Relaxed structures from a DFT study of Al on Y's site next to interstitial H in Y2O3 (Ia-3)

They can include metastable forms and reference structures, such as a clean host or a free molecule. Learned potentials proposed many of the starting structures, and made any amorphous part.

A periodic cell (AlHO96Y63, charge +2, net moment 1 μB), relaxed in HSE06:
161
Lattice="0 -10.5872 -10.5872 10.5872 0 10.5872 -10.5872 -10.5872 0" pbc="T T T"
O -1.607 -11.855 -9.432
O -4.136 -14.293 -9.323
O -6.575 -17.022 -8.993
Y -7.983 -18.488 -7.969
Y -4.961 -15.865 -7.938
Y -2.656 -13.232 -7.94
Y -0.359 -10.584 -7.943
O -6.567 -14.717 -6.893
O -4.029 -11.748 -6.893
O 1.259 -9.39 -6.915
O -6.384 -19.945 -6.819
O -4.184 -17.502 -6.571
O -1.164 -12.19 -6.57
O -8.954 -17.16 -6.459
O -3.698 -14.616 -6.454
O -1.611 -9.314 -6.452
Y -5.299 -13.228 -5.635
Y -0.02 -7.928 -5.645
Y -2.658 -16.224 -5.293
Y -7.927 -15.532 -5.283
Y -2.654 -10.931 -5.292
Y 2.597 -10.17 -5.285
Y -5.263 -18.557 -4.961
Y -0.003 -13.23 -4.967
O -6.882 -17.178 -4.166
O -1.607 -14.611 -4.151
O 1.628 -11.84 -4.186
O -3.676 -19.905 -4.129
O -3.694 -9.324 -4.109
O -1.168 -17.479 -4.031
O -6.449 -14.28 -4.001
O -4.145 -12.185 -4.013
O 1.149 -8.97 -4.023
O -1.163 -6.909 -4.014
O -4.045 -17.065 -3.706
O -9.299 -14.727 -3.662
O 1.282 -14.711 -3.714
O -1.26 -11.751 -3.698
O 4.028 -9.415 -3.75
Y -0.341 -15.873 -2.663
Y -2.644 -13.232 -2.659
Y 2.659 -13.221 -2.667
Y 5.641 -10.592 -2.654
Y -2.646 -18.523 -2.64
Y -5.636 -15.88 -2.639
Y -7.928 -13.239 -2.617
Y -4.956 -10.588 -2.635
Y 0.335 -10.582 -2.642
Y -2.643 -7.952 -2.636
Y 2.647 -7.932 -2.639
Y -0.34 -5.306 -2.635
O -1.268 -20.008 -1.608
O 1.267 -17.03 -1.608
O -4.041 -14.694 -1.582
O 4.027 -11.736 -1.622
O -1.284 -9.465 -1.577
O 1.269 -6.467 -1.594
O -6.556 -11.745 -1.502
O -1.162 -14.276 -1.282
O -9.42 -12.182 -1.251
O 1.165 -12.196 -1.299
O 6.441 -8.988 -1.279
O 4.131 -6.892 -1.274
O -1.157 -3.703 -1.259
O -1.609 -17.141 -1.17
O 3.687 -14.599 -1.186
O -3.686 -11.867 -1.156
O 6.895 -11.859 -1.175
O 1.597 -9.319 -1.163
O -4.13 -8.993 -1.223
O -6.872 -14.586 -1.096
O -1.603 -6.579 -1.149
Y -0.014 -18.518 -0.353
Y -5.248 -13.211 -0.302
Y 5.295 -13.234 -0.35
Y -0.015 -7.955 -0.328
Y 2.635 -16.199 -0.02
Y -2.645 -15.541 -0.016
Y -7.982 -10.906 -0.007
Y 2.652 -10.931 -0.005
Y -2.673 -10.272 0.014
Y 7.936 -10.24 -0.005
Y 2.649 -5.652 0.004
Y -2.642 -4.96 0.008
Y 0.014 -13.231 0.321
Y -5.3 -7.861 0.289
Y 5.291 -7.947 0.346
Y -0.016 -2.647 0.348
O -6.894 -9.241 1.093
O 1.601 -14.605 1.154
O -1.617 -11.877 1.175
O 3.683 -9.316 1.159
O -3.69 -6.612 1.164
O 6.896 -6.559 1.154
O 1.619 -4.017 1.16
O 1.166 -17.489 1.268
O -4.13 -14.262 1.295
O 4.133 -12.194 1.264
O -1.249 -9 1.285
O 9.428 -8.978 1.266
O 1.144 -6.905 1.277
O -1.254 -14.742 1.587
O -6.357 -11.836 1.582
O 1.261 -11.742 1.589
O 6.563 -9.425 1.602
O 4.022 -6.454 1.612
O -1.27 -4.136 1.608
O 1.278 -1.165 1.607
O -4.227 -9.632 1.76
Al -5.879 -10.202 2.232
Y -2.563 -13.31 2.639
Y 2.646 -13.225 2.648
Y 4.946 -10.587 2.647
Y 7.938 -7.94 2.642
Y 0.331 -5.306 2.643
Y 5.644 -5.312 2.643
Y 2.628 -2.673 2.608
Y 0.359 -15.875 2.652
Y -0.347 -10.595 2.652
Y -2.684 -7.96 2.692
Y 2.646 -7.947 2.653
H -3.929 -10.973 3.008
O -3.977 -11.694 3.665
O 1.26 -9.429 3.691
O -1.307 -6.477 3.674
O 9.326 -6.442 3.693
O 4.045 -4.108 3.666
O 1.16 -14.284 4.032
O -1.149 -12.197 4.043
O 4.131 -8.983 4.031
O 6.457 -6.892 4.03
O 1.181 -3.67 3.994
O 3.683 -11.856 4.134
O -1.616 -9.33 4.145
O 1.587 -6.553 4.137
O 6.924 -4.009 4.147
O 3.498 -1.431 4.401
Y -0.002 -7.938 4.949
Y 5.351 -2.702 4.969
Y 2.647 -10.244 5.297
Y 7.952 -5.653 5.312
Y 2.651 -4.945 5.275
Y -2.571 -10.92 5.373
Y 5.296 -7.946 5.644
Y 0.026 -13.247 5.662
O 3.691 -6.557 6.443
O 1.626 -11.861 6.479
O 8.995 -4.031 6.461
O 4.169 -3.681 6.531
O 6.49 -1.609 6.53
O 1.154 -8.979 6.567
O -1.244 -11.755 6.93
O 4.018 -9.433 6.917
O 6.568 -6.463 6.91
Y 2.638 -7.926 7.924
Y 4.957 -5.287 7.927
Y 0.36 -10.583 7.95
Y 7.953 -2.665 7.958
O 6.569 -4.144 8.986
O 4.137 -6.877 9.305
O 1.61 -9.306 9.443

A periodic cell (AlHO96Y63, charge +1), relaxed in HSE06:
161
Lattice="0 -10.5872 -10.5872 10.5872 0 10.5872 -10.5872 -10.5872 0" pbc="T T T"
O -1.601 -11.856 -9.43
O -4.132 -14.289 -9.323
O -6.573 -17.018 -8.991
Y -7.969 -18.498 -7.947
Y -4.956 -15.864 -7.941
Y -2.647 -13.229 -7.94
Y -0.351 -10.583 -7.943
O -6.565 -14.719 -6.895
O -4.029 -11.748 -6.896
O 1.277 -9.414 -6.915
O -6.352 -19.836 -6.828
O -4.169 -17.487 -6.573
O -1.163 -12.186 -6.567
O -8.961 -17.16 -6.453
O -3.694 -14.611 -6.454
O -1.605 -9.316 -6.451
Y -5.298 -13.23 -5.637
Y 0 -7.949 -5.631
Y -2.657 -16.225 -5.293
Y -7.927 -15.537 -5.284
Y -2.654 -10.93 -5.291
Y 2.655 -10.299 -5.338
Y -5.278 -18.574 -4.992
Y -0.003 -13.226 -4.951
O -6.882 -17.185 -4.174
O -3.674 -19.9 -4.136
O -1.616 -14.612 -4.14
O 1.565 -11.843 -4.115
O -3.696 -9.32 -4.112
O -1.166 -17.48 -4.03
O -6.448 -14.287 -4.009
O -4.154 -12.185 -4.016
O 1.157 -8.988 -4.028
O -1.163 -6.909 -4.015
O 4.034 -9.443 -3.77
O -4.044 -17.064 -3.709
O -9.299 -14.73 -3.668
O 1.273 -14.718 -3.699
O -1.289 -11.746 -3.689
Y -0.348 -15.872 -2.657
Y -2.656 -13.234 -2.654
Y 2.646 -13.219 -2.667
Y 5.64 -10.593 -2.661
Y 2.646 -7.956 -2.666
Y -2.653 -18.522 -2.644
Y -5.636 -15.889 -2.64
Y -7.924 -13.241 -2.623
Y -4.956 -10.586 -2.639
Y 0.338 -10.588 -2.649
Y -2.643 -7.948 -2.636
Y -0.339 -5.307 -2.637
O -1.267 -20.01 -1.609
O 1.264 -17.032 -1.605
O -4.044 -14.7 -1.583
O 4.026 -11.736 -1.617
O -1.293 -9.455 -1.572
O 1.271 -6.473 -1.604
O -6.56 -11.746 -1.541
O -1.167 -14.274 -1.275
O -9.416 -12.186 -1.257
O 1.164 -12.198 -1.27
O 6.444 -8.99 -1.28
O 4.132 -6.9 -1.281
O -1.154 -3.699 -1.26
O -1.613 -17.144 -1.166
O 3.687 -14.601 -1.172
O -3.694 -11.862 -1.155
O 6.897 -11.861 -1.175
O 1.6 -9.322 -1.161
O -4.137 -8.99 -1.223
O -6.876 -14.586 -1.108
O -1.601 -6.574 -1.15
Y -0.012 -18.519 -0.351
Y 5.293 -13.234 -0.351
Y -5.268 -13.193 -0.29
Y -0.01 -7.955 -0.334
Y 2.634 -16.203 -0.013
Y -2.654 -15.539 -0.013
Y -7.966 -10.912 -0.009
Y 2.648 -10.935 -0.003
Y -2.678 -10.269 0.015
Y 7.938 -10.243 -0.005
Y 2.648 -5.644 0.006
Y -2.636 -4.954 0.006
Y 0.007 -13.232 0.331
Y -5.307 -7.873 0.304
Y 5.29 -7.945 0.344
Y 0.01 -2.652 0.358
O -6.903 -9.249 1.111
O 1.598 -14.607 1.159
O -1.619 -11.873 1.176
O 3.685 -9.32 1.162
O -3.689 -6.61 1.16
O 6.898 -6.562 1.155
O 1.625 -4.013 1.169
O 1.164 -17.49 1.271
O -4.132 -14.263 1.29
O 4.133 -12.197 1.268
O -1.247 -8.998 1.285
O 9.427 -8.978 1.266
O 1.148 -6.908 1.274
O -6.32 -11.829 1.47
O -1.26 -14.743 1.594
O 1.261 -11.743 1.602
O 6.564 -9.429 1.602
O 4.025 -6.461 1.604
O -1.268 -4.135 1.609
O 1.286 -1.149 1.601
O -4.231 -9.625 1.761
Al -5.885 -10.223 2.262
Y -2.58 -13.31 2.65
Y 2.644 -13.229 2.649
Y 4.945 -10.587 2.646
Y 2.648 -7.941 2.65
Y 7.941 -7.938 2.646
Y 0.352 -5.285 2.644
Y 0.354 -15.884 2.655
Y -0.35 -10.595 2.654
Y -2.678 -7.953 2.691
Y 5.641 -5.302 2.652
Y 2.671 -2.593 2.698
H -3.894 -10.937 2.979
O -3.946 -11.66 3.636
O 1.261 -9.428 3.69
O -1.299 -6.473 3.673
O 9.324 -6.445 3.696
O 4.033 -4.144 3.663
O 1.161 -14.287 4.033
O -1.142 -12.198 4.044
O 4.133 -8.983 4.031
O 6.457 -6.894 4.031
O 1.162 -3.676 4.014
O 3.682 -11.857 4.135
O -1.614 -9.327 4.144
O 1.595 -6.557 4.137
O 6.908 -3.996 4.14
O 3.556 -1.437 4.321
Y 0 -7.933 4.945
Y 5.253 -2.628 4.944
Y 2.646 -10.241 5.295
Y 7.943 -5.64 5.304
Y 2.648 -4.935 5.279
Y -2.577 -10.922 5.369
Y 5.294 -7.94 5.645
Y 0.025 -13.247 5.66
O 3.687 -6.559 6.447
O 1.624 -11.86 6.473
O 8.998 -4.03 6.459
O 6.483 -1.595 6.526
O 1.153 -8.98 6.565
O 4.155 -3.688 6.551
O -1.245 -11.757 6.93
O 4.017 -9.429 6.914
O 6.566 -6.459 6.909
Y 2.637 -7.925 7.926
Y 4.951 -5.281 7.926
Y 7.945 -2.666 7.948
Y 0.361 -10.585 7.952
O 6.569 -4.142 8.986
O 4.133 -6.883 9.311
O 1.611 -9.306 9.439

A periodic cell (AlHO96Y63, charge -1), relaxed in HSE06:
161
Lattice="0 -10.5872 -10.5872 10.5872 0 10.5872 -10.5872 -10.5872 0" pbc="T T T"
O -1.608 -11.86 -9.421
O -4.133 -14.278 -9.313
O -6.565 -17.04 -8.983
Y -7.94 -18.532 -7.947
Y -4.963 -15.873 -7.935
Y -2.644 -13.236 -7.937
Y -0.345 -10.588 -7.941
O -6.579 -14.705 -6.875
O -4 -11.746 -6.895
O 1.269 -9.441 -6.901
O -4.133 -17.484 -6.56
O -1.153 -12.19 -6.562
O -6.453 -19.566 -6.547
O -3.684 -14.617 -6.454
O -1.606 -9.324 -6.461
O -8.977 -17.183 -6.444
Y -5.288 -13.238 -5.627
Y -0.002 -7.943 -5.644
Y -2.646 -16.226 -5.293
Y -7.948 -15.541 -5.289
Y -2.65 -10.933 -5.289
Y 2.652 -10.234 -5.291
Y -5.283 -18.525 -4.937
Y 0.001 -13.227 -4.945
O -3.688 -19.911 -4.14
O -6.885 -17.145 -4.128
O -1.613 -14.596 -4.138
O 1.609 -11.85 -4.137
O -3.707 -9.323 -4.132
O -1.143 -17.454 -4.03
O -6.482 -14.241 -3.996
O -4.131 -12.189 -4.01
O 1.162 -8.977 -4.025
O -1.163 -6.895 -4.029
O -3.999 -17.057 -3.673
O -9.315 -14.689 -3.681
O 1.266 -14.707 -3.693
O -1.268 -11.739 -3.685
O 4.034 -9.431 -3.673
Y -2.56 -18.581 -2.689
Y -0.343 -5.281 -2.671
Y -5.641 -15.872 -2.645
Y -0.347 -15.871 -2.644
Y -7.986 -13.191 -2.628
Y -2.652 -13.224 -2.639
Y 2.652 -13.232 -2.648
Y -4.973 -10.582 -2.648
Y 0.351 -10.584 -2.646
Y 5.663 -10.591 -2.642
Y -2.657 -7.941 -2.646
Y 2.648 -7.938 -2.645
O -1.048 -20.173 -1.731
O 1.267 -17.008 -1.628
O -4.03 -14.718 -1.61
O -6.593 -11.744 -1.586
O 4.041 -11.747 -1.607
O -1.269 -9.428 -1.601
O 1.273 -6.449 -1.616
O -9.658 -11.885 -1.373
O -1.17 -14.286 -1.27
O 1.158 -12.2 -1.296
O -4.137 -8.987 -1.269
O 6.541 -8.989 -1.285
O 4.148 -6.902 -1.275
O -1.137 -3.694 -1.275
O -1.604 -17.198 -1.176
O -6.919 -14.6 -1.152
O 3.694 -14.606 -1.157
O 6.914 -11.858 -1.152
O 1.608 -9.311 -1.164
O -1.604 -6.563 -1.163
O -3.699 -11.853 -1.149
Y 0.061 -18.567 -0.381
Y -5.311 -13.228 -0.341
Y 5.29 -13.231 -0.329
Y -0.003 -7.945 -0.336
Y 2.64 -16.221 0.001
Y -2.65 -15.556 -0.011
Y -7.976 -10.872 -0.025
Y 2.658 -10.932 -0.005
Y 8.017 -10.255 -0.045
Y -2.629 -10.246 0.025
Y 2.644 -5.638 -0.003
Y -2.644 -4.948 -0.001
Y 0.001 -13.237 0.339
Y 5.316 -7.955 0.332
Y -5.299 -7.942 0.346
Y -0.014 -2.588 0.302
O 1.593 -3.991 1.118
O 1.594 -14.592 1.181
O -1.601 -11.869 1.183
O -6.867 -9.325 1.195
O 3.702 -9.308 1.15
O 9.446 -8.992 1.239
O -3.685 -6.563 1.162
O 6.9 -6.577 1.156
O 1.162 -17.483 1.265
O -4.154 -14.301 1.255
O -6.455 -12.189 1.274
O 4.115 -12.183 1.297
O -1.136 -8.995 1.287
O 1.16 -6.873 1.267
O 1.255 -11.718 1.51
O -1.287 -14.737 1.594
O 6.59 -9.452 1.575
O -4.012 -9.431 1.611
O 4.032 -6.451 1.588
O -1.264 -4.117 1.591
O 1.265 -1.15 1.582
Y 0.34 -15.895 2.637
Y -2.675 -13.242 2.638
Y -2.626 -7.956 2.646
Y 7.941 -7.952 2.635
Y 0.341 -5.282 2.643
Y 5.634 -5.306 2.645
Y 2.644 -2.637 2.629
Y -0.279 -10.665 2.744
Y -5.645 -10.586 2.65
Y 4.96 -10.585 2.654
Y 2.653 -7.926 2.66
Y 2.538 -13.13 2.76
O -4.05 -11.748 3.7
O 1.254 -9.311 3.701
O -1.262 -6.461 3.696
O 9.309 -6.467 3.687
O 4.016 -4.133 3.68
O 1.133 -14.38 4.048
O 4.11 -8.99 4.015
O 6.447 -6.918 4.019
O 1.154 -3.678 4.013
O -1.289 -12.239 4.054
H 1.207 -11.811 4.105
O 6.874 -4.037 4.131
O 3.677 -1.271 4.139
O 3.775 -11.842 4.19
O -1.598 -9.326 4.158
O 1.595 -6.546 4.158
Y 5.292 -2.648 4.947
Y -0.009 -7.959 4.984
Y -2.641 -10.938 5.301
Y 2.513 -10.347 5.271
Y 7.938 -5.632 5.293
Y 2.642 -4.94 5.294
Y 0.074 -13.137 5.587
Y 5.252 -7.963 5.634
O 3.669 -6.57 6.448
O 8.986 -3.988 6.441
O 4.138 -3.687 6.563
O 6.491 -1.608 6.573
O 1.527 -11.789 6.658
O 0.933 -9.218 6.74
O 3.978 -9.451 6.88
O 6.557 -6.457 6.894
O -1.153 -11.633 6.962
Al 0.224 -10.702 7.819
Y 2.607 -8.001 7.949
Y 4.943 -5.304 7.94
Y 7.991 -2.629 7.947
O 6.579 -4.121 8.977
O 4.135 -6.897 9.309
O 1.797 -9.138 9.599

A periodic cell (AlHO96Y63, charge +2, net moment 1 μB), relaxed in DD-r2SCAN (26.7% exact exchange):
161
Lattice="0 -10.5661 -10.5661 10.5661 0 10.5661 -10.5661 -10.5661 0" pbc="T T T"
O -1.603 -11.83 -9.413
O -4.129 -14.263 -9.305
O -6.562 -16.99 -8.974
Y -7.962 -18.455 -7.951
Y -4.953 -15.832 -7.923
Y -2.652 -13.204 -7.924
Y -0.356 -10.563 -7.926
O -6.555 -14.688 -6.879
O -4.022 -11.724 -6.879
O 1.259 -9.374 -6.9
O -6.366 -19.912 -6.805
O -4.178 -17.466 -6.56
O -1.162 -12.165 -6.557
O -8.936 -17.127 -6.445
O -3.692 -14.586 -6.441
O -1.607 -9.296 -6.439
Y -5.29 -13.202 -5.621
Y -0.02 -7.912 -5.631
Y -2.655 -16.19 -5.283
Y -7.913 -15.503 -5.271
Y -2.65 -10.907 -5.281
Y 2.587 -10.15 -5.27
Y -5.257 -18.526 -4.96
Y -0.003 -13.201 -4.958
O -6.87 -17.146 -4.159
O 1.621 -11.813 -4.174
O -3.672 -19.866 -4.122
O -1.606 -14.582 -4.142
O -3.688 -9.306 -4.101
O -1.168 -17.445 -4.023
O -6.437 -14.252 -3.993
O -4.14 -12.161 -4.005
O 1.146 -8.95 -4.014
O -1.16 -6.896 -4.005
O -4.04 -17.032 -3.7
O -9.282 -14.697 -3.653
O 1.278 -14.682 -3.707
O -1.261 -11.727 -3.69
O 4.018 -9.399 -3.741
Y -0.341 -15.84 -2.658
Y -2.642 -13.206 -2.653
Y 2.651 -13.193 -2.661
Y -2.644 -18.485 -2.635
Y -5.622 -15.848 -2.633
Y -7.912 -13.211 -2.61
Y -4.949 -10.566 -2.629
Y 0.332 -10.564 -2.637
Y 5.627 -10.571 -2.648
Y -2.638 -7.937 -2.63
Y 2.642 -7.917 -2.633
Y -0.338 -5.296 -2.629
O -1.266 -19.967 -1.605
O 1.262 -16.995 -1.605
O -4.035 -14.664 -1.578
O 4.017 -11.713 -1.618
O -1.283 -9.445 -1.573
O 1.266 -6.455 -1.591
O -6.544 -11.719 -1.499
O -1.161 -14.246 -1.278
O 1.162 -12.172 -1.293
O 6.427 -8.97 -1.276
O 4.123 -6.878 -1.27
O -1.154 -3.695 -1.255
O -1.608 -17.106 -1.168
O 3.679 -14.57 -1.183
O -9.401 -12.156 -1.246
O -3.681 -11.842 -1.152
O 6.881 -11.834 -1.172
O 1.593 -9.301 -1.16
O -4.123 -8.975 -1.221
O -6.859 -14.555 -1.09
O -1.601 -6.565 -1.146
Y -0.015 -18.479 -0.35
Y -5.241 -13.179 -0.293
Y 5.283 -13.207 -0.347
Y -0.016 -7.94 -0.325
Y 2.629 -16.165 -0.019
Y -2.642 -15.511 -0.016
Y -7.964 -10.879 -0.004
Y 2.645 -10.908 -0.004
Y -2.67 -10.253 0.015
Y 7.92 -10.221 -0.005
Y 2.643 -5.64 0.003
Y -2.637 -4.952 0.009
Y 0.012 -13.205 0.32
Y 5.28 -7.931 0.344
Y -5.288 -7.846 0.288
Y -0.016 -2.641 0.346
O -6.876 -9.226 1.097
O 1.597 -14.576 1.152
O -1.618 -11.853 1.175
O 3.674 -9.297 1.158
O -3.682 -6.596 1.161
O 6.883 -6.546 1.152
O 1.615 -4.01 1.156
O 1.165 -17.456 1.266
O -4.122 -14.234 1.295
O 4.124 -12.17 1.263
O -1.246 -8.981 1.283
O 9.41 -8.96 1.264
O 1.14 -6.89 1.276
O -1.252 -14.713 1.584
O -6.336 -11.808 1.579
O 1.256 -11.719 1.588
O 6.549 -9.407 1.599
O 4.013 -6.44 1.61
O -1.268 -4.126 1.606
O 1.28 -1.163 1.606
O -4.221 -9.608 1.754
Al -5.861 -10.181 2.228
Y 0.357 -15.845 2.646
Y -2.558 -13.284 2.635
Y 2.639 -13.199 2.643
Y -0.345 -10.573 2.648
Y 4.936 -10.565 2.643
Y 2.639 -7.93 2.648
Y 7.923 -7.925 2.637
Y 0.327 -5.293 2.64
Y 5.632 -5.304 2.638
Y 2.63 -2.671 2.594
Y -2.681 -7.945 2.685
H -3.914 -10.959 3.005
O -3.979 -11.673 3.659
O 1.255 -9.409 3.684
O -1.305 -6.463 3.666
O 9.307 -6.43 3.685
O 4.04 -4.098 3.659
O 1.156 -14.256 4.025
O -1.151 -12.172 4.037
O 4.122 -8.964 4.024
O 6.445 -6.88 4.024
O 1.185 -3.656 3.985
O 3.674 -11.832 4.127
O -1.617 -9.312 4.136
O 1.583 -6.538 4.129
O 6.915 -4.005 4.138
O 3.5 -1.432 4.39
Y -0.004 -7.922 4.941
Y 5.35 -2.701 4.961
Y 2.64 -10.224 5.287
Y 7.937 -5.642 5.303
Y 2.646 -4.935 5.265
Y -2.568 -10.897 5.363
Y 5.285 -7.93 5.632
Y 0.025 -13.221 5.65
O 3.683 -6.541 6.43
O 8.976 -4.023 6.449
O 1.622 -11.837 6.468
O 4.158 -3.67 6.517
O 6.478 -1.607 6.518
O 1.149 -8.96 6.554
O -1.242 -11.731 6.918
O 4.008 -9.413 6.904
O 6.554 -6.449 6.897
Y 0.357 -10.56 7.936
Y 2.631 -7.908 7.908
Y 4.947 -5.275 7.912
Y 7.938 -2.659 7.944
O 6.555 -4.135 8.968
O 4.126 -6.863 9.287
O 1.607 -9.285 9.426

A periodic cell (AlHO96Y63, charge +1), relaxed in DD-r2SCAN (26.7% exact exchange):
161
Lattice="0 -10.5661 -10.5661 10.5661 0 10.5661 -10.5661 -10.5661 0" pbc="T T T"
O -1.596 -11.83 -9.412
O -4.124 -14.258 -9.305
O -6.559 -16.985 -8.973
Y -7.949 -18.462 -7.93
Y -4.948 -15.831 -7.926
Y -2.642 -13.202 -7.925
Y -0.348 -10.561 -7.928
O -6.553 -14.689 -6.883
O -4.021 -11.724 -6.882
O 1.277 -9.395 -6.902
O -6.332 -19.8 -6.815
O -4.162 -17.451 -6.561
O -1.161 -12.16 -6.554
O -8.943 -17.125 -6.44
O -3.688 -14.581 -6.443
O -1.601 -9.297 -6.438
Y -5.288 -13.203 -5.625
Y 0.001 -7.932 -5.619
Y -2.653 -16.19 -5.283
Y -7.912 -15.507 -5.273
Y -2.649 -10.906 -5.281
Y 2.649 -10.279 -5.327
Y -5.271 -18.54 -4.988
Y -0.004 -13.2 -4.944
O -6.869 -17.151 -4.167
O -3.668 -19.86 -4.129
O -1.614 -14.582 -4.132
O 1.562 -11.819 -4.108
O -3.689 -9.301 -4.104
O -1.165 -17.445 -4.023
O -6.435 -14.257 -4.001
O -4.147 -12.16 -4.009
O 1.155 -8.97 -4.021
O -1.161 -6.895 -4.007
O 4.026 -9.424 -3.761
O -4.037 -17.03 -3.703
O -9.281 -14.699 -3.66
O 1.27 -14.688 -3.691
O -1.287 -11.722 -3.682
Y -0.347 -15.84 -2.652
Y 2.641 -13.192 -2.662
Y 5.626 -10.571 -2.656
Y 2.641 -7.94 -2.66
Y -2.649 -18.483 -2.64
Y -5.623 -15.856 -2.635
Y -7.908 -13.213 -2.617
Y -2.652 -13.207 -2.649
Y -4.949 -10.564 -2.634
Y 0.334 -10.567 -2.643
Y -2.638 -7.932 -2.631
Y -0.336 -5.296 -2.632
O -1.265 -19.968 -1.607
O 1.26 -16.997 -1.602
O -4.038 -14.669 -1.579
O 4.018 -11.712 -1.614
O -1.291 -9.436 -1.569
O 1.269 -6.46 -1.601
O -6.547 -11.72 -1.537
O -1.166 -14.244 -1.272
O -9.397 -12.16 -1.253
O 1.161 -12.173 -1.268
O 6.431 -8.971 -1.277
O 4.123 -6.886 -1.278
O -1.151 -3.69 -1.258
O -1.611 -17.108 -1.165
O 3.679 -14.572 -1.17
O -3.687 -11.838 -1.153
O 6.884 -11.836 -1.173
O 1.596 -9.303 -1.159
O -4.13 -8.971 -1.222
O -6.862 -14.556 -1.104
O -1.599 -6.56 -1.148
Y -0.012 -18.481 -0.348
Y -5.26 -13.164 -0.283
Y 5.282 -13.206 -0.349
Y -0.011 -7.939 -0.331
Y 2.629 -16.169 -0.013
Y -2.65 -15.508 -0.013
Y -7.949 -10.885 -0.007
Y 2.641 -10.911 -0.004
Y -2.675 -10.249 0.016
Y 7.922 -10.223 -0.006
Y 2.642 -5.63 0.006
Y -2.631 -4.945 0.006
Y 0.005 -13.205 0.329
Y -5.295 -7.858 0.303
Y 5.279 -7.929 0.342
Y 0.011 -2.645 0.355
O -6.885 -9.234 1.116
O 1.595 -14.578 1.157
O -1.62 -11.848 1.176
O 3.677 -9.3 1.159
O -3.682 -6.594 1.157
O 6.884 -6.549 1.153
O 1.624 -4.004 1.167
O 1.163 -17.456 1.269
O -4.124 -14.235 1.29
O 4.124 -12.172 1.265
O -1.244 -8.979 1.282
O 9.409 -8.959 1.264
O 1.146 -6.893 1.272
O -6.299 -11.802 1.47
O -1.257 -14.713 1.591
O 1.256 -11.719 1.599
O 6.551 -9.409 1.599
O 4.017 -6.448 1.601
O -1.265 -4.125 1.606
O 1.285 -1.145 1.599
O -4.225 -9.6 1.754
Al -5.867 -10.202 2.259
Y 0.352 -15.852 2.649
Y -2.576 -13.283 2.646
Y 2.637 -13.202 2.643
Y -0.349 -10.572 2.648
Y 4.936 -10.565 2.641
Y 2.642 -7.924 2.645
Y 7.925 -7.922 2.641
Y 0.348 -5.274 2.64
Y 5.628 -5.292 2.647
Y -2.677 -7.938 2.683
Y 2.668 -2.588 2.689
H -3.876 -10.919 2.975
O -3.946 -11.635 3.627
O 1.257 -9.408 3.682
O -1.297 -6.46 3.665
O 9.305 -6.432 3.688
O 4.026 -4.135 3.655
O 1.158 -14.257 4.025
O -1.143 -12.173 4.037
O 4.124 -8.964 4.023
O 6.444 -6.88 4.024
O 1.16 -3.666 4.005
O 3.674 -11.832 4.127
O -1.614 -9.309 4.134
O 1.591 -6.543 4.129
O 6.894 -3.988 4.133
O 3.549 -1.433 4.311
Y -0.002 -7.917 4.936
Y 5.245 -2.621 4.934
Y 2.64 -10.221 5.285
Y 7.927 -5.627 5.295
Y 2.643 -4.925 5.268
Y -2.574 -10.899 5.358
Y 0.025 -13.22 5.648
Y 5.283 -7.924 5.632
O 3.68 -6.544 6.433
O 8.979 -4.022 6.446
O 1.621 -11.835 6.46
O 4.147 -3.679 6.538
O 6.47 -1.592 6.513
O 1.149 -8.961 6.552
O -1.242 -11.733 6.916
O 4.008 -9.409 6.9
O 6.552 -6.446 6.896
Y 0.358 -10.563 7.937
Y 2.63 -7.907 7.909
Y 4.942 -5.27 7.91
Y 7.929 -2.659 7.932
O 6.556 -4.134 8.968
O 4.123 -6.87 9.292
O 1.609 -9.285 9.422
